Relaxed structures: P42/mnm RuO2(100) on Pnnm CuSe2(010)

4 cells of RuO2(100) on 3 of CuSe2(010), with [001] along [101]; the film is strained by +3.1% and −2.1% in the plane and −1.1% along its normal. The learned potential PET-MAD placed the film on the substrate, for up to three pairs of terminations. DFT then relaxed up to 6 Å on each side of the interface, with the rest of the substrate held and the rest of the film rigid, and the same atoms of each slab alone.

The interface (12 Cu, 48 O, 24 Ru and 24 Se atoms), relaxed in r2SCAN+rVV10:
108
Lattice="3.7371 5.006 0 -7.4743 5.006 0 0 0 38.4" pbc="T T F"
Se -3.746 3.913 6.624
Se -0.009 3.913 6.624
Se -3.746 8.919 6.624
Cu -1.877 2.552 7.536
Cu 1.86 2.552 7.536
Cu -1.877 7.558 7.536
Se -0.006 0.889 7.897
Se -3.743 5.895 7.897
Se -0.006 5.895 7.897
Se -1.874 3.469 9.816
Se 1.863 3.469 9.816
Se -1.874 8.475 9.816
Cu -0.006 0.02 10.448
Cu -3.744 5.026 10.448
Cu -0.006 5.026 10.448
Se -1.872 1.563 11.178
Se -5.609 6.569 11.178
Se -1.872 6.569 11.178
Se 0.01 4.043 12.945
Se -3.736 4.128 12.947
Se -3.759 9.024 12.914
Cu -1.904 2.539 13.594
Cu -5.613 7.498 13.617
Cu -1.855 7.566 13.661
Se -0.017 0.932 14.26
Se -0.01 5.954 14.275
Se -3.745 6.014 14.372
Se -1.69 8.583 16.081
Se -1.958 3.535 16.152
Se 1.858 3.209 16.3
Cu -3.762 9.846 16.471
Cu -3.655 5.263 16.814
Cu 0.008 4.68 16.906
Se -1.949 1.323 17.02
Se -1.562 6.562 17.364
Se -6.312 6.43 17.849
O -3.821 6.275 18.748
O -1.909 1.628 18.783
O 0.133 4.081 18.841
O -5.581 3.982 18.938
Ru -0.161 2.313 19.655
Ru -2.204 7.227 19.654
Ru 1.575 4.84 19.834
Ru -4.117 4.753 19.857
O -0.452 0.494 20.541
O -4.243 2.919 20.536
O -2.336 5.445 20.528
O 1.425 3.035 20.585
O -1.407 2.974 21.07
O 0.416 5.51 21.122
O -3.304 7.985 21.097
O -5.195 5.504 21.15
Ru -3.06 2.247 21.929
Ru -1.212 4.729 21.936
Ru -6.829 4.747 21.952
Ru -4.934 7.275 21.965
O 0.887 1.503 22.835
O -2.856 4.003 22.805
O 2.751 4.019 22.829
O -0.978 6.498 22.822
O -1.91 1.502 23.289
O -5.656 3.997 23.3
O -0.053 4.001 23.297
O -3.778 6.502 23.294
Ru -0.288 2.256 24.168
Ru -4.028 4.757 24.168
Ru 1.574 4.764 24.175
Ru -2.147 7.256 24.165
O -0.542 0.517 25.066
O -4.279 3.02 25.066
O 1.327 3.02 25.066
O -2.41 5.523 25.066
O -1.478 3.025 25.466
O -5.215 5.528 25.466
O 0.391 5.528 25.466
O -3.347 8.031 25.466
Ru -3.083 2.24 26.374
Ru -6.821 4.743 26.374
Ru -1.215 4.743 26.374
Ru -4.952 7.246 26.374
O 0.903 1.477 27.253
O -2.834 3.98 27.253
O 2.771 3.98 27.253
O -0.966 6.483 27.253
O -1.898 1.481 27.712
O -5.636 3.984 27.712
O -0.03 3.984 27.712
O -3.767 6.487 27.712
Ru -0.27 2.236 28.596
Ru -4.007 4.739 28.596
Ru 1.598 4.739 28.596
Ru -2.139 7.242 28.596
O -0.512 0.49 29.479
O -4.25 2.993 29.479
O 1.356 2.993 29.479
O -2.381 5.496 29.479
O -1.417 2.973 29.97
O -5.154 5.476 29.97
O 0.452 5.476 29.97
O -3.285 7.979 29.97
Ru -3.143 2.279 30.821
Ru -6.88 4.782 30.821
Ru -1.275 4.782 30.821
Ru -5.012 7.285 30.821
O -2.653 3.86 31.751
O -6.39 6.362 31.751
O -0.784 6.363 31.751
O -4.521 8.866 31.751

The strained slab of P42/mnm RuO2(100) alone (48 O and 24 Ru atoms), relaxed in r2SCAN+rVV10:
72
Lattice="3.7371 5.006 0 -7.4743 5.006 0 0 0 26.88" pbc="T T F"
O -1.517 1.582 6.95
O -5.255 4.085 6.95
O 0.351 4.085 6.95
O -3.386 6.588 6.95
Ru -0.156 2.525 7.896
Ru -3.893 5.028 7.896
Ru 1.712 5.028 7.896
Ru -2.025 7.531 7.896
O -0.283 0.722 8.747
O -4.02 3.225 8.747
O 1.586 3.225 8.747
O -2.151 5.728 8.747
O -1.266 3.233 9.245
O -5.003 5.736 9.245
O 0.602 5.736 9.245
O -3.135 8.239 9.245
Ru -2.892 2.477 10.12
Ru -6.629 4.98 10.12
Ru -1.023 4.98 10.12
Ru -4.76 7.483 10.12
O 1.075 1.728 10.997
O -2.662 4.231 10.997
O 2.944 4.231 10.997
O -0.793 6.734 10.997
O -1.728 1.729 11.46
O -5.465 4.232 11.461
O 0.141 4.232 11.461
O -3.596 6.735 11.46
Ru -0.106 2.49 12.343
Ru -3.843 4.993 12.343
Ru 1.762 4.993 12.343
Ru -1.975 7.496 12.343
O -0.358 0.75 13.237
O -4.095 3.253 13.237
O 1.511 3.254 13.237
O -2.226 5.756 13.237
O -1.294 3.258 13.637
O -5.031 5.761 13.637
O 0.574 5.761 13.637
O -3.163 8.264 13.637
Ru -2.899 2.473 14.545
Ru -6.637 4.976 14.545
Ru -1.031 4.976 14.545
Ru -4.768 7.479 14.545
O 1.087 1.71 15.424
O -2.651 4.213 15.424
O 2.955 4.213 15.424
O -0.782 6.716 15.424
O -1.715 1.714 15.883
O -5.452 4.217 15.883
O 0.154 4.217 15.883
O -3.583 6.72 15.883
Ru -0.086 2.469 16.767
Ru -3.823 4.972 16.767
Ru 1.782 4.972 16.767
Ru -1.955 7.475 16.767
O -0.329 0.724 17.65
O -4.066 3.227 17.65
O 1.54 3.227 17.65
O -2.197 5.73 17.65
O -1.233 3.206 18.141
O -4.97 5.709 18.141
O 0.636 5.709 18.141
O -3.101 8.212 18.141
Ru -2.959 2.512 18.992
Ru -6.696 5.015 18.992
Ru -1.091 5.015 18.992
Ru -4.828 7.518 18.992
O -2.469 4.093 19.922
O -6.206 6.596 19.922
O -0.6 6.596 19.922
O -4.337 9.099 19.922
